Relaxed surfaces of Hf6CoSbGe (P-6)

Miller indices refer to the conventional cell with roughly a = 7.6 Å, c = 3.5 Å. A slab's termination, or an adsorbate's site, needn't be the most stable one. Unless it was free, the lattice is the bulk crystal's, which may come from another functional.

A (11-20) slab (3 Co, 3 Ge, 18 Hf and 3 Sb atoms), relaxed in r2SCAN with the first 9 atoms held:
27
Lattice="3.5548 0 0 0 13.1239 0 0 0 25.3551" pbc="T T F"
Hf 0 4.985 11.289
Hf 0 8.166 11.336
Sb 0 2.187 12.23
Co 1.777 6.562 12.23
Ge 0 10.937 12.23
Hf 1.777 13.027 12.963
Hf 1.777 9.257 13.674
Hf 1.777 3.964 13.842
Hf 0 6.535 14.067
Hf 0 1.647 7.619
Hf 0 11.567 7.643
Co 1.777 0.041 8.306
Sb 0 8.702 8.361
Ge 0 4.357 8.551
Hf 1.777 6.433 9.204
Hf 1.777 2.666 9.918
Hf 1.777 10.536 10.058
Hf 0 13.109 10.258
Hf 0 11.528 15.013
Hf 0 1.599 15.131
Ge 0 4.392 15.942
Sb 0 8.703 16.144
Co 1.777 13.058 16.254
Hf 1.777 6.383 16.501
Hf 1.777 2.791 17.292
Hf 1.777 10.795 17.3
Hf 0 0.29 17.909

A (10-10) slab (2 Co, 2 Ge, 12 Hf and 2 Sb atoms), relaxed in r2SCAN with the first 8 atoms held:
18
Lattice="3.5548 0 0 0 7.5771 0 0 0 27.5404" pbc="T T F"
Hf 0 1.952 11.847
Hf 1.777 6.844 11.778
Co 1.777 3.789 11.875
Hf 0 4.683 13.479
Sb 0 0 14.062
Hf 1.777 2.345 14.57
Hf 1.777 5.965 15.839
Ge 0 3.789 16.249
Sb 0 3.853 7.405
Hf 1.777 6.059 8.265
Hf 1.777 2.207 9.26
Ge 0 0.03 9.685
Hf 0 4.724 10.3
Hf 0 0.913 16.862
Hf 1.777 3.019 18.215
Hf 0 5.724 18.463
Co 1.777 7.569 18.564
Hf 0 1.122 19.85

A (21-30) slab (5 Co, 5 Ge, 30 Hf and 5 Sb atoms), relaxed in r2SCAN with the first 18 atoms held:
45
Lattice="3.5548 0 0 0 20.0471 0 0 0 28.0847" pbc="T T F"
Ge 0 15.751 12.03
Hf 1.777 8.6 12.295
Hf 0 2.925 12.46
Sb 0 0 12.856
Hf 0 11.082 13.001
Hf 0 6.04 13.108
Hf 1.777 13.829 13.13
Hf 1.777 17.665 13.144
Co 1.777 4.296 13.683
Ge 0 8.592 14.51
Hf 1.777 1.44 14.775
Hf 0 15.813 14.941
Sb 0 12.887 15.337
Hf 0 3.922 15.481
Hf 1.777 6.669 15.61
Hf 1.777 10.506 15.624
Hf 0 18.927 15.588
Co 1.777 17.183 16.163
Hf 0 17.144 7.745
Hf 0 0.289 8.225
Co 1.777 18.63 8.584
Ge 0 2.806 9.644
Hf 1.777 15.855 9.908
Hf 0 10.047 10.131
Sb 0 7.108 10.285
Hf 0 18.261 10.53
Hf 0 13.238 10.584
Hf 1.777 0.898 10.664
Hf 1.777 4.726 10.679
Co 1.777 11.473 11.104
Ge 0 1.393 16.971
Hf 1.777 14.329 17.233
Hf 0 8.651 17.355
Hf 1.777 3.302 17.827
Sb 0 5.657 17.932
Hf 0 16.863 17.949
Hf 0 11.786 18.076
Hf 1.777 19.562 18.105
Co 1.777 9.926 18.855
Ge 0 14.415 19.413
Hf 1.777 7.499 19.455
Hf 1.777 16.289 20.311
Hf 1.777 12.558 20.404
Sb 0 18.646 20.402
Hf 0 9.974 20.54

A (12-30) slab (5 Co, 5 Ge, 30 Hf and 5 Sb atoms), relaxed in r2SCAN with the first 18 atoms held:
45
Lattice="3.5548 0 0 0 20.0471 0 0 0 28.1762" pbc="T T F"
Sb 0 17.183 11.989
Hf 1.777 4.351 12.07
Hf 0 9.998 12.46
Ge 0 12.887 12.815
Hf 0 1.752 12.97
Hf 0 6.865 13.015
Hf 1.777 15.079 13.14
Hf 1.777 19.233 13.236
Co 1.777 8.592 13.642
Sb 0 4.296 14.469
Hf 1.777 11.511 14.551
Hf 0 17.157 14.941
Ge 0 0 15.295
Hf 0 8.912 15.45
Hf 0 14.025 15.495
Hf 1.777 2.191 15.62
Hf 1.777 6.345 15.716
Co 1.777 15.751 16.122
Hf 0 15.742 7.568
Ge 0 18.536 7.989
Hf 0 12.62 8.202
Hf 1.777 0.517 8.288
Co 1.777 14.315 8.56
Sb 0 9.947 9.438
Hf 1.777 17.208 9.642
Hf 0 2.804 9.845
Ge 0 5.713 10.456
Hf 0 14.635 10.483
Hf 0 19.801 10.588
Hf 1.777 7.865 10.685
Hf 1.777 12.073 10.762
Co 1.777 1.599 11.045
Hf 1.777 18.724 17.016
Sb 0 11.394 17.063
Hf 0 4.277 17.424
Ge 0 7.153 17.696
Hf 0 1.145 17.907
Hf 1.777 9.202 17.876
Hf 1.777 13.541 17.914
Hf 0 16.089 17.891
Co 1.777 2.83 18.823
Hf 1.777 5.834 19.328
Sb 0 18.576 19.465
Hf 1.777 0.765 20.27
Hf 0 3.465 20.383
